Computed properties of ZnAl4P4S (R3m)

ZnAl4P4S was modelled from ZnAl4As4Se (R3m; itself a constructed crystal) by replacing Se by S, then replacing As by P.

How was it computed?
Structure relaxed by HSE06 in our DFT code. Relaxed separately: r2SCAN (our DFT code) and the machine-learned potential SevenNet-0.

Computing times, on virtual CPUs of a shared AMD EPYC server
Method | k-points | One run
HSE06 (our DFT code) | 7×7×7 | 76 s on 6 CPUs
r2SCAN (our DFT code) | 7×7×7 | 70 s on 1 CPU
MVS (VASP) | 7×7×7 | not given
rSCAN (VASP) | 7×7×7 | not given
DSH (our DFT code) | 4×4×4 | 66 s on 2 CPUs
SevenNet-0 | n/a | under 1 s on 1 CPU
One run is the wall time to compute the 10-atom cell from scratch, at fixed geometry with those k-points, plus any analysis of its bands, orbitals and charges, which differs between methods. One run of DSH (our DFT code) leaves out the run for its permittivity.

The formation energy's elemental references include orthorhombic P and the S8 molecule.

Where are the atoms?
data_ZnAl4P4S
_symmetry_space_group_name_H-M 'R3m'
_symmetry_Int_Tables_number 160
_cell_length_a 3.867
_cell_length_b 3.867
_cell_length_c 47.306
_cell_angle_alpha 90
_cell_angle_beta 90
_cell_angle_gamma 120
loop_
_atom_site_label
_atom_site_fract_x
_atom_site_fract_y
_atom_site_fract_z
Al1 0 0 0.1987
Al2 0 0 0.3983
Al3 0 0 0.5988
Al4 0 0 0.7985
Zn1 0 0 0.9994
P1 0 0 0.0486
P2 0 0 0.2492
P3 0 0 0.4487
P4 0 0 0.8489
S1 0 0 0.647

Zn has 1 P at 2.33 and 3 S at 2.41 Å.

What does the calculation predict?
Property | Method and value
Band gap (eV) | HSE06 gives 2.31, r2SCAN gives 1.93
Formation energy (eV/atom) | HSE06 gives −0.782, r2SCAN gives −0.798, SevenNet-0 gives −0.682
Volume per atom (Å³) | HSE06 gives 20.42, r2SCAN gives 20.38, SevenNet-0 gives 20.62
Bulk modulus (GPa) | SevenNet-0 gives 81
Harmonic-mean electron mass (m_e) | HSE06 gives 0.345, r2SCAN gives 0.353
Harmonic-mean hole mass (m_e) | HSE06 gives 0.45, r2SCAN gives 0.47

In HSE06 the gap is indirect.

What is known of its stability?
At 0 K, PBEsol in our DFT code finds no imaginary vibration at the zone centre.